Relaxed surfaces of CaBeC2O6 (P-421m)

Miller indices refer to the conventional cell with roughly a = 6.4 Å, c = 6.2 Å. A slab's termination, or an adsorbate's site, needn't be the most stable one. Unless it was free, the lattice is the bulk crystal's, which may come from another functional.

A (111) slab (6 Be, 12 C, 6 Ca and 36 O atoms), relaxed in r2SCAN with the first 20 atoms held:
60
Lattice="9.0532 0 0 4.4301 7.8952 0 0 0 24.6393" pbc="T T F"
O 4.834 2.161 11.218
O 10.992 7.106 11.218
Ca 2.408 1.41 11.567
Ca 9.15 5.358 11.567
O 9.85 3.117 11.669
O 7.767 7.199 12.036
C 6.69 6.568 12.31
C 4.868 2.523 12.449
O 6.724 5.288 12.392
C 11.324 6.958 12.449
O 5.59 7.224 12.392
C 9.287 2.787 12.768
O 5.968 2.825 13.037
O 12.126 7.769 13.037
O 3.79 2.482 13.135
O 10.761 6.038 13.135
O 9.619 1.682 13.328
O 8.485 3.618 13.328
Be 0.193 0.113 13.421
Be 6.935 4.061 13.421
O 2.047 1.324 7.52
O 8.898 5.085 7.52
O 7.596 1.798 7.595
O 5.13 5.654 7.841
Ca 0.113 0.036 7.926
Ca 6.828 4.028 7.926
C 6.674 1.257 8.314
O 6.813 0.032 8.64
O 5.673 1.979 8.64
C 2.213 1.409 8.757
C 9.054 5.188 8.757
C 4.531 5.304 8.936
O 3.08 2.188 9.341
O 10.156 5.563 9.341
O 4.854 4.197 9.48
O 3.724 6.127 9.48
O 1.458 0.717 9.57
O 8.08 4.868 9.57
Be 4.572 2.598 9.685
Be 11.245 6.664 9.685
O 6.41 4.502 14.863
O 4.751 7.335 14.863
Ca 4.741 2.945 15.305
Ca 11.63 6.641 15.305
O 5.768 0.727 15.417
O 2.774 4.275 15.893
C 6.759 4.58 16.129
C 4.99 7.601 16.129
C 5.037 0.299 16.347
O 1.741 0.121 16.413
O 7.699 5.407 16.413
O 4.128 1.077 16.836
C 11.028 3.807 16.775
O 9.701 7.021 16.836
Be 2.583 1.218 16.945
Be 9.068 5.604 16.945
O 6.117 3.916 16.959
O 13.15 7.366 16.959
O 2.108 2.625 17.243
O 10.062 4.502 17.243

A (212) slab (10 Be, 20 C, 10 Ca and 60 O atoms), relaxed in r2SCAN with the first 40 atoms held:
100
Lattice="9.0532 0 0 4.4301 13.7075 0 0 0 26.4962" pbc="T T F"
O 10.398 7.12 11.217
Ca 9.15 1.559 11.253
O 3.862 7.962 11.283
Be 11.365 8.413 11.253
O 8.22 6.816 11.405
O 5.59 3.579 11.542
C 6.69 2.925 11.641
C 2.271 3.338 11.669
O 4.996 6.098 11.807
O 9.264 12.095 11.782
O 3.072 4.279 12.015
O 5.227 13.137 11.957
O 6.724 1.715 12.066
Be 4.623 4.613 12.321
Ca 6.838 11.466 12.321
O 1.708 2.639 12.578
O 10.992 9.254 12.58
C 9.298 12.777 12.868
C 4.663 13.117 13.104
O 7.767 9.565 13.342
O 8.485 0.361 13.419
Be 6.935 0.812 13.388
Ca 9.15 7.666 13.388
O 10.398 13.226 13.353
O 8.22 12.923 13.541
O 5.59 9.686 13.678
C 6.69 9.032 13.777
C 11.324 9.445 13.805
O 4.834 4.494 13.918
O 4.996 12.205 13.943
O 9.85 5.536 14.093
O 6.724 7.822 14.202
O 12.126 10.385 14.151
Ca 2.408 3.866 14.456
Be 4.623 10.719 14.456
O 6.562 1.654 14.716
O 10.761 8.746 14.714
C 4.868 5.176 15.004
C 9.287 5.516 15.24
O 3.337 1.965 15.478
O 8.956 0.092 7.465
O 5.183 0.739 7.548
Ca 11.252 12.964 8.094
O 6.525 10.296 8.448
O 12.028 10.734 8.406
C 9.081 0.568 8.606
C 4.594 0.763 8.653
O 1.12 1.159 9.039
O 3.758 1.699 8.95
Ca 4.582 9.178 9.162
C 11.112 10.399 9.248
Be 2.355 1.977 9.361
O 10.106 11.169 9.38
O 8.118 0.508 9.478
O 9.213 6.05 9.595
C 6.661 10.742 9.609
O 9.337 13.599 9.573
O 5.207 7.001 9.803
O 11.267 9.297 9.883
O 7.514 11.66 9.964
Be 9.023 12.134 10.165
Ca 6.953 5.441 10.266
O 2.019 3.081 10.429
O 5.882 10.312 10.57
C 9.299 6.662 10.682
C 4.65 7.003 10.968
O 7.76 3.456 11.173
Ca 4.889 0.044 15.538
O 5.952 5.642 15.474
O 8.488 6.455 15.562
Be 6.913 6.939 15.572
O 1.161 2.211 15.682
O 3.784 5.286 15.687
C 6.817 1.911 15.974
O 4.884 10.696 16.035
C 2.261 1.639 16.073
O 9.623 4.595 16.084
O 7.643 2.868 16.236
Be 9.083 3.148 16.152
O 9.626 11.369 16.282
Ca 11.582 10.177 16.465
O 6.206 1.309 16.874
O 6.578 7.681 16.942
C 4.703 11.656 16.915
O 2.19 0.807 17.027
C 8.795 11.452 17.234
O 12.612 12.09 17.157
O 8.285 12.646 17.425
O 3.474 8.402 17.531
Be 6.808 13.057 17.473
Ca 4.481 6.4 17.605
O 5.744 12.039 17.569
O 8.44 10.495 17.985
C 11.434 7.97 18.083
O 10.472 8.886 18.094
C 6.989 7.37 18.162
Be 8.956 9.038 18.221
O 2.278 6.815 18.52
O 8.056 7.908 18.614
O 6.314 6.577 18.857
